Relaxed structures: F-43m InAs(111)A on Pnma MgB4(100)

4 cells of InAs(111)A on 2 of MgB4(100), with [10-1] along [011]; the film is strained by +1.7% and −0.8% in the plane and −0.2% along its normal. The learned potential PET-MAD placed the film on the substrate, for up to three pairs of terminations. DFT then relaxed up to 6 Å on each side of the interface, with the rest of the substrate held and the rest of the film rigid, and the same atoms of each slab alone.

The strained slab of F-43m InAs(111)A alone (28 As and 28 In atoms), relaxed in r2SCAN+rVV10:
56
Lattice="4.3772 7.3931 0 -4.3772 7.3931 0 0 0 35.84" pbc="T T F"
In -0.88 5.934 6.6
In 3.115 5.933 6.601
In 1.117 9.364 6.607
As 1.117 4.243 6.667
As -1.324 8.502 6.657
As 3.559 8.501 6.658
As 1.118 12.046 6.706
In 1.117 4.627 9.332
In -1.081 8.356 9.33
In 3.314 8.355 9.331
In 1.117 12.049 9.394
As -3.261 7.149 10.249
As 1.116 7.132 10.232
As -1.071 3.438 10.252
As -1.073 10.831 10.252
In -1.076 3.465 12.88
In -3.265 7.162 12.88
In 1.112 7.162 12.88
In -1.076 10.858 12.88
As 1.113 2.254 13.752
As -1.076 5.951 13.752
As 3.302 5.951 13.752
As 1.113 9.647 13.752
In 1.112 2.233 16.389
In -1.076 5.929 16.389
In 3.301 5.929 16.389
In 1.112 9.626 16.389
As 1.113 4.718 17.26
As -1.076 8.415 17.26
As 3.302 8.415 17.26
As 1.113 12.112 17.26
In 1.112 4.697 19.896
In -1.076 8.394 19.896
In 3.301 8.394 19.896
In 1.112 12.09 19.896
As -1.076 3.486 20.768
As -3.264 7.183 20.768
As 1.113 7.183 20.768
As -1.076 10.879 20.768
In -1.076 3.465 23.404
In -3.265 7.162 23.404
In 1.112 7.162 23.404
In -1.076 10.858 23.404
As 3.302 5.959 23.913
As 1.11 2.259 24.359
As -1.076 5.948 24.36
As 1.115 9.652 24.359
In 3.292 5.997 26.401
In 1.242 2.212 27.06
In -1.088 6.123 27.059
In 0.971 9.595 27.059
As 1.231 4.839 27.747
As 0.978 12.225 27.741
As 3.297 8.346 27.756
As -1.083 8.458 28.223
In 3.302 5.985 29.247

The interface (28 As, 128 B, 28 In and 32 Mg atoms), relaxed in r2SCAN+rVV10:
216
Lattice="4.3772 7.3931 0 -4.3772 7.3931 0 0 0 60.48" pbc="T T F"
Mg -3.28 6.394 7.648
Mg 1.097 6.394 7.648
B 1.09 2.844 7.651
B -2.474 4.247 7.68
B 0.278 4.248 7.681
B 1.903 4.247 7.68
B 1.09 10.237 7.651
B 0.278 11.641 7.681
B -1.099 5.044 8.113
B -3.282 8.635 8.14
B 1.095 8.635 8.14
B -1.099 12.437 8.113
B -0.261 0.55 8.901
Mg -1.097 2.72 8.867
B -1.927 7.943 8.899
B -0.261 7.943 8.901
B 2.451 7.943 8.899
Mg -1.097 10.113 8.867
B -1.095 6.383 9.189
B 3.282 6.383 9.189
Mg 1.096 4.648 9.95
Mg 1.096 12.041 9.95
B -3.284 8.476 9.966
B 1.093 8.476 9.966
B -2.444 6.907 10.272
B 0.253 6.909 10.274
B 1.933 6.907 10.272
B 0.253 14.302 10.274
B 1.094 2.531 10.833
B 1.094 9.924 10.833
B -1.096 6.222 11.046
B 3.281 6.222 11.046
B -0.261 3.225 11.558
B -1.928 10.619 11.558
B -0.261 10.618 11.558
B 2.449 10.619 11.558
B -1.094 4.789 12.016
B -1.094 12.182 12.016
Mg -1.094 8.419 12.059
Mg 3.283 8.419 12.059
Mg -3.283 6.367 12.546
Mg 1.094 6.367 12.546
B 1.094 2.604 12.588
B 1.094 9.998 12.588
B -2.443 4.16 13.032
B 0.254 4.16 13.032
B 1.934 4.16 13.032
B 0.254 11.553 13.032
B -3.283 8.52 13.508
B 1.094 8.52 13.508
B -1.094 4.823 13.829
B -1.094 12.216 13.829
B -0.254 0.464 14.306
B -1.934 7.857 14.306
B -0.254 7.857 14.306
B 2.443 7.857 14.306
B -1.094 6.301 14.75
B 3.283 6.301 14.75
Mg -1.094 2.671 14.792
Mg -1.094 10.064 14.792
Mg 1.094 4.722 15.279
B -3.283 8.485 15.322
B 1.094 8.485 15.322
Mg 1.094 12.116 15.279
B -2.443 6.93 15.766
B 0.254 6.929 15.766
B 1.934 6.929 15.766
B 0.254 14.323 15.766
B 1.094 2.57 16.242
B 1.094 9.963 16.242
B -1.094 6.267 16.563
B 3.283 6.267 16.563
B -0.254 3.233 17.039
B -1.934 10.626 17.039
B -0.254 10.626 17.039
B 2.443 10.626 17.039
B -1.094 4.789 17.484
Mg -1.094 8.419 17.526
Mg 3.283 8.419 17.526
B -1.094 12.182 17.484
Mg -3.283 6.367 18.013
Mg 1.094 6.367 18.013
B 1.094 2.604 18.055
B 1.094 9.998 18.055
B -2.443 4.16 18.5
B 0.254 4.16 18.5
B 1.934 4.16 18.5
B 0.254 11.553 18.5
B -3.283 8.52 18.976
B 1.094 8.52 18.976
B -1.094 4.823 19.297
B -1.094 12.216 19.297
B -0.254 0.464 19.773
B -1.934 7.857 19.773
B -0.254 7.857 19.773
B 2.443 7.857 19.773
B -1.094 6.301 20.217
B 3.283 6.301 20.217
Mg -1.094 2.671 20.26
Mg -1.094 10.064 20.26
Mg 1.094 4.722 20.747
Mg 1.094 12.116 20.747
B -3.283 8.485 20.789
B 1.094 8.485 20.789
B -2.443 6.93 21.233
B 0.254 6.929 21.233
B 1.934 6.929 21.233
B 0.254 14.323 21.233
B 1.094 2.57 21.71
B 1.094 9.963 21.71
B -1.094 6.267 22.03
B 3.283 6.267 22.03
B -0.254 3.233 22.507
B -1.934 10.626 22.507
B -0.254 10.626 22.507
B 2.443 10.626 22.507
B -1.094 4.789 22.951
Mg -1.094 8.419 22.993
Mg 3.283 8.419 22.993
B -1.094 12.182 22.951
B 1.096 2.636 23.548
B 1.094 10.016 23.524
Mg -3.28 6.358 23.561
Mg 1.105 6.351 23.697
B -2.445 4.171 23.949
B 0.26 11.561 23.945
B 0.255 4.194 23.951
B 1.933 4.179 23.954
B -3.277 8.563 24.494
B 1.083 8.59 24.479
B -1.108 4.847 24.732
B -1.084 12.225 24.724
B -0.25 0.471 25.242
B 2.439 7.889 25.24
B -1.94 7.893 25.292
B -0.265 7.924 25.28
B -1.121 6.313 25.617
B 3.281 6.301 25.569
Mg -0.713 2.769 25.672
Mg -1.441 10.142 25.722
B 1.114 8.445 26.315
B -3.314 8.435 26.366
Mg 0.999 12.01 26.385
B -2.484 6.834 26.64
B 1.938 6.839 26.569
B 0.285 6.885 26.595
B 0.227 14.256 26.628
B -0.967 6.188 27.412
B 3.263 6.17 27.397
B 1.14 9.799 27.371
B 1.101 2.427 27.508
B -1.897 3.215 27.839
Mg 1.143 5.04 27.794
B -1.873 10.538 28.046
B -0.198 10.59 27.953
B -0.288 3.161 28.086
B -1.038 11.988 28.093
B -1.152 4.682 28.247
Mg 3.143 8.363 28.167
Mg -0.52 8.342 28.466
As -2.461 6.256 28.883
In -0.532 11.551 30.523
In 1.593 7.719 30.554
In -0.547 4.093 30.696
In -2.574 7.749 31.147
As -0.542 1.544 31.54
As 1.655 5.274 31.588
As -0.422 9.114 31.681
As -2.752 5.158 31.794
In -0.577 1.5 34.229
In 1.621 5.181 34.252
In -0.568 8.908 34.319
In -2.776 5.175 34.39
As -0.574 6.397 35.16
As -2.763 10.094 35.16
As 1.615 10.094 35.16
As -0.574 13.79 35.16
In -0.575 6.418 37.796
In -2.763 10.115 37.796
In 1.614 10.115 37.796
In -0.575 13.812 37.796
As -0.574 3.933 38.668
As -2.763 7.629 38.668
As 1.615 7.629 38.668
As -0.574 11.326 38.668
In -0.574 3.954 41.304
In -2.763 7.651 41.304
In 1.614 7.651 41.304
In -0.575 11.347 41.304
As -0.574 1.468 42.176
As -2.763 5.165 42.176
As 1.615 5.165 42.176
As -0.574 8.861 42.176
In -0.575 1.49 44.812
In -2.763 5.186 44.812
In 1.614 5.186 44.812
In -0.574 8.883 44.812
As -0.574 6.397 45.684
As -2.763 10.094 45.684
As 1.615 10.094 45.684
As -0.574 13.79 45.684
In -0.586 6.379 48.309
In -2.761 10.086 48.32
In 1.584 10.088 48.32
In -0.588 13.761 48.323
As -0.587 3.868 49.194
As -2.791 7.599 49.199
As 1.618 7.602 49.2
As -0.589 11.287 49.165
In -0.594 4.331 51.789
In -2.337 7.332 51.784
In 1.156 7.341 51.783
In -0.595 11.284 51.796
As -2.827 5.051 52.948
As 1.641 5.056 52.943
As -0.594 8.869 52.96

The strained slab of F-43m InAs(111)A alone (28 As and 28 In atoms), relaxed in r2SCAN+rVV10:
56
Lattice="4.3772 7.3931 0 -4.3772 7.3931 0 0 0 38.4" pbc="T T F"
As -2.725 10.117 7.105
In -0.298 3.825 8.769
In -2.723 7.908 8.772
In -0.773 11.215 8.768
As -2.725 5.169 9.376
In 1.656 7.648 9.803
As -0.508 1.487 10.006
As 1.654 5.124 10.028
As -0.559 8.877 10.003
In -2.725 5.145 12.263
In -0.544 1.451 12.615
In 1.652 5.164 12.63
In -0.529 8.844 12.613
As -0.536 6.36 13.404
As -2.725 10.056 13.404
As 1.652 10.056 13.404
As -0.536 13.753 13.404
In -0.537 6.381 16.041
In -2.726 10.078 16.041
In 1.651 10.078 16.041
In -0.537 13.774 16.041
As -0.537 3.895 16.912
As -2.725 7.592 16.912
As 1.652 7.592 16.912
As -0.536 11.288 16.912
In -0.537 3.917 19.549
In -2.726 7.613 19.549
In 1.651 7.613 19.549
In -0.537 11.31 19.549
As -0.536 1.431 20.42
As -2.725 5.127 20.42
As 1.652 5.127 20.42
As -0.536 8.824 20.42
In -0.537 1.452 23.056
In -2.726 5.149 23.056
In 1.652 5.149 23.056
In -0.537 8.845 23.056
As -0.536 6.36 23.928
As -2.725 10.056 23.928
As 1.652 10.056 23.928
As -0.536 13.753 23.928
In -0.549 6.341 26.553
In -2.724 10.048 26.564
In 1.622 10.051 26.564
In -0.551 13.724 26.567
As -0.549 3.83 27.438
As -2.754 7.562 27.443
As 1.655 7.565 27.444
As -0.551 11.25 27.409
In -0.556 4.293 30.033
In -2.3 7.294 30.028
In 1.194 7.303 30.027
In -0.557 11.247 30.04
As -2.789 5.014 31.193
As 1.678 5.019 31.187
As -0.557 8.832 31.204
